Relaxed structures: R-3m Sb(0001) on Fm-3m Cu(111)

7 cells of Sb(0001) on 21 of Cu(111), with [5-4-10] along [4-51]; the film is strained by +1.0% and +1.0% in the plane and −1.3% along its normal. The learned potential PET-MAD placed the film on the substrate, for up to three pairs of terminations. DFT then relaxed up to 6 Å on each side of the interface, with the rest of the substrate held and the rest of the film rigid, and the same atoms of each slab alone.

The interface (Cu126Sb56), relaxed in r2SCAN+rVV10:
182
Lattice="-3.7859 10.929 0 -7.5718 -8.7432 0 0 0 38.4" pbc="T T F"
Cu -7.571 -5.834 6.668
Cu -8.833 -3.648 6.668
Cu -6.309 -3.648 6.668
Cu -3.785 -3.648 6.668
Cu -7.571 -1.462 6.668
Cu -5.047 -1.462 6.668
Cu -2.523 -1.462 6.668
Cu -8.833 0.724 6.668
Cu -6.309 0.724 6.668
Cu -3.785 0.724 6.668
Cu -1.261 0.724 6.668
Cu -10.095 2.91 6.668
Cu -7.571 2.91 6.668
Cu -5.047 2.91 6.668
Cu -2.523 2.909 6.668
Cu -8.833 5.095 6.668
Cu -6.309 5.095 6.668
Cu -3.785 5.095 6.668
Cu -5.047 7.281 6.668
Cu -2.523 7.281 6.668
Cu -3.785 9.467 6.668
Cu -7.572 -7.291 8.696
Cu -6.31 -5.106 8.696
Cu -7.572 -2.92 8.696
Cu -5.048 -2.92 8.696
Cu -8.834 -0.734 8.696
Cu -6.31 -0.734 8.696
Cu -3.786 -0.734 8.696
Cu -1.262 -0.734 8.696
Cu -10.096 1.452 8.696
Cu -7.572 1.452 8.696
Cu -5.048 1.452 8.696
Cu -2.524 1.452 8.696
Cu -8.834 3.638 8.696
Cu -6.31 3.638 8.696
Cu -3.786 3.638 8.696
Cu -1.262 3.638 8.696
Cu -7.572 5.824 8.696
Cu -5.048 5.824 8.696
Cu -2.524 5.824 8.696
Cu -6.31 8.009 8.696
Cu -3.786 8.009 8.696
Cu -6.305 -6.555 10.728
Cu -7.567 -4.369 10.728
Cu -5.043 -4.369 10.728
Cu -8.829 -2.184 10.728
Cu -6.305 -2.184 10.728
Cu -3.781 -2.184 10.728
Cu -10.091 0.002 10.728
Cu -7.567 0.002 10.728
Cu -5.043 0.002 10.728
Cu -2.519 0.002 10.728
Cu -11.353 2.188 10.728
Cu -8.829 2.188 10.728
Cu -6.305 2.188 10.728
Cu -3.781 2.188 10.728
Cu -1.257 2.188 10.728
Cu -7.567 4.374 10.728
Cu -5.043 4.374 10.728
Cu -2.519 4.374 10.728
Cu -6.305 6.559 10.728
Cu -3.781 6.56 10.728
Cu -5.043 8.745 10.728
Cu -7.576 -5.823 12.78
Cu -5.047 -5.825 12.77
Cu -8.837 -3.638 12.779
Cu -6.31 -3.632 12.779
Cu -3.79 -3.639 12.788
Cu -7.576 -1.452 12.771
Cu -5.046 -1.456 12.787
Cu -2.529 -1.456 12.773
Cu -8.835 0.736 12.773
Cu -6.313 0.733 12.768
Cu -3.788 0.735 12.783
Cu -1.265 0.737 12.776
Cu -10.099 2.921 12.782
Cu -7.572 2.926 12.789
Cu -5.057 2.921 12.78
Cu -2.525 2.917 12.776
Cu -6.31 5.106 12.79
Cu -3.792 5.109 12.771
Cu -5.052 7.293 12.791
Cu -2.532 7.292 12.788
Cu -3.785 9.471 12.774
Cu -7.575 -7.272 14.831
Cu -6.306 -5.093 14.803
Cu -7.567 -2.899 14.825
Cu -2.533 -2.896 14.84
Cu -8.838 -0.718 14.814
Cu -6.316 -0.723 14.809
Cu -3.778 -0.728 14.831
Cu -1.267 -0.725 14.798
Cu -10.098 1.451 14.825
Cu -7.569 1.465 14.814
Cu -5.065 1.468 14.824
Cu -2.519 1.463 14.832
Cu -1.272 3.646 14.83
Cu -8.84 3.664 14.832
Cu -3.794 3.655 14.8
Cu -7.583 5.825 14.838
Cu -5.038 5.832 14.844
Cu -2.536 5.831 14.827
Cu -5.047 -2.91 14.851
Cu -6.31 3.655 14.855
Cu -3.793 8.024 14.851
Cu -7.586 -4.347 16.82
Cu -8.818 -2.192 16.832
Cu -5.043 0.031 16.826
Cu -11.339 2.201 16.828
Cu -8.854 2.187 16.821
Cu -3.785 2.173 16.82
Cu -6.305 6.566 16.819
Cu -6.311 -6.544 16.892
Cu -5.053 -4.366 16.899
Cu -6.305 -2.175 16.89
Cu -3.798 -2.179 16.922
Cu -10.094 0.002 16.896
Cu -7.57 0.011 16.866
Cu -2.522 0.01 16.882
Cu -6.319 2.197 16.904
Cu -1.259 2.192 16.899
Cu -7.567 4.371 16.917
Cu -5.041 4.374 16.909
Cu -2.526 4.378 16.882
Cu -3.781 6.575 16.914
Cu -5.047 8.763 16.896
Sb -9.693 -1.512 19.141
Sb -6.896 -5.054 19.16
Sb -5.302 -0.995 19.151
Sb -1.036 -0.311 19.151
Sb -7.934 2.548 19.159
Sb -3.682 3.199 19.153
Sb -6.405 6.569 19.282
Sb -7.309 -2.507 20.69
Sb -9.985 0.986 20.694
Sb -5.629 1.563 20.705
Sb -1.346 2.196 20.709
Sb -2.972 -1.861 20.765
Sb -8.358 4.992 20.775
Sb -4.034 5.66 20.759
Sb -7.671 0.008 22.845
Sb -6.597 -7.484 22.868
Sb -4.973 -3.417 22.857
Sb -3.341 0.641 22.875
Sb -6.051 4.061 22.857
Sb -1.714 4.691 22.87
Sb -4.416 8.133 22.859
Sb -6.943 -4.978 24.386
Sb -9.647 -1.543 24.386
Sb -5.32 -0.918 24.386
Sb -0.993 -0.294 24.386
Sb -8.024 2.517 24.386
Sb -3.698 3.141 24.386
Sb -6.402 6.576 24.386
Sb -7.303 -2.48 26.618
Sb -2.977 -1.855 26.618
Sb -10.007 0.955 26.618
Sb -5.681 1.58 26.618
Sb -1.354 2.204 26.618
Sb -8.385 5.015 26.618
Sb -4.058 5.639 26.618
Sb -6.582 -7.475 28.091
Sb -4.96 -3.416 28.091
Sb -7.664 0.019 28.091
Sb -3.337 0.644 28.091
Sb -6.042 4.079 28.091
Sb -1.715 4.703 28.091
Sb -4.419 8.138 28.091
Sb -6.942 -4.975 30.397
Sb -9.646 -1.54 30.397
Sb -5.319 -0.916 30.397
Sb -0.993 -0.291 30.397
Sb -8.024 2.519 30.397
Sb -3.697 3.143 30.397
Sb -6.401 6.578 30.397
Sb -7.303 -2.478 31.874
Sb -2.976 -1.854 31.874
Sb -10.007 0.957 31.874
Sb -5.68 1.581 31.874
Sb -1.353 2.205 31.874
Sb -8.384 5.016 31.874
Sb -4.058 5.64 31.874

The strained slab of R-3m Sb(0001) alone (Sb56), relaxed in r2SCAN+rVV10:
56
Lattice="-3.7859 10.929 0 -7.5718 -8.7432 0 0 0 25.92" pbc="T T F"
Sb -6.935 -4.985 6.571
Sb -9.639 -1.55 6.57
Sb -5.312 -0.925 6.57
Sb -0.986 -0.301 6.571
Sb -8.016 2.51 6.57
Sb -3.69 3.134 6.571
Sb -6.394 6.569 6.571
Sb -7.295 -2.486 8.075
Sb -2.968 -1.862 8.076
Sb -9.998 0.949 8.075
Sb -5.672 1.573 8.075
Sb -1.345 2.197 8.076
Sb -8.376 5.007 8.076
Sb -4.049 5.632 8.076
Sb -6.585 -7.483 10.359
Sb -4.962 -3.424 10.359
Sb -7.667 0.011 10.359
Sb -3.34 0.635 10.359
Sb -6.044 4.07 10.359
Sb -1.717 4.695 10.359
Sb -4.421 8.13 10.359
Sb -6.943 -4.984 11.847
Sb -9.647 -1.55 11.847
Sb -5.32 -0.925 11.847
Sb -0.994 -0.301 11.847
Sb -8.024 2.51 11.847
Sb -3.698 3.134 11.847
Sb -6.402 6.569 11.847
Sb -7.303 -2.486 14.08
Sb -2.977 -1.862 14.08
Sb -10.008 0.948 14.08
Sb -5.681 1.573 14.08
Sb -1.354 2.197 14.08
Sb -8.385 5.008 14.08
Sb -4.058 5.632 14.08
Sb -6.583 -7.482 15.553
Sb -4.96 -3.422 15.553
Sb -7.664 0.012 15.553
Sb -3.337 0.637 15.553
Sb -6.042 4.072 15.553
Sb -1.715 4.696 15.553
Sb -4.419 8.131 15.553
Sb -6.942 -4.982 17.858
Sb -9.646 -1.547 17.858
Sb -5.319 -0.923 17.858
Sb -0.993 -0.298 17.858
Sb -8.024 2.512 17.858
Sb -3.697 3.136 17.858
Sb -6.401 6.571 17.858
Sb -7.303 -2.485 19.336
Sb -2.976 -1.861 19.336
Sb -10.007 0.95 19.336
Sb -5.68 1.574 19.336
Sb -1.354 2.199 19.336
Sb -8.384 5.009 19.336
Sb -4.058 5.634 19.336
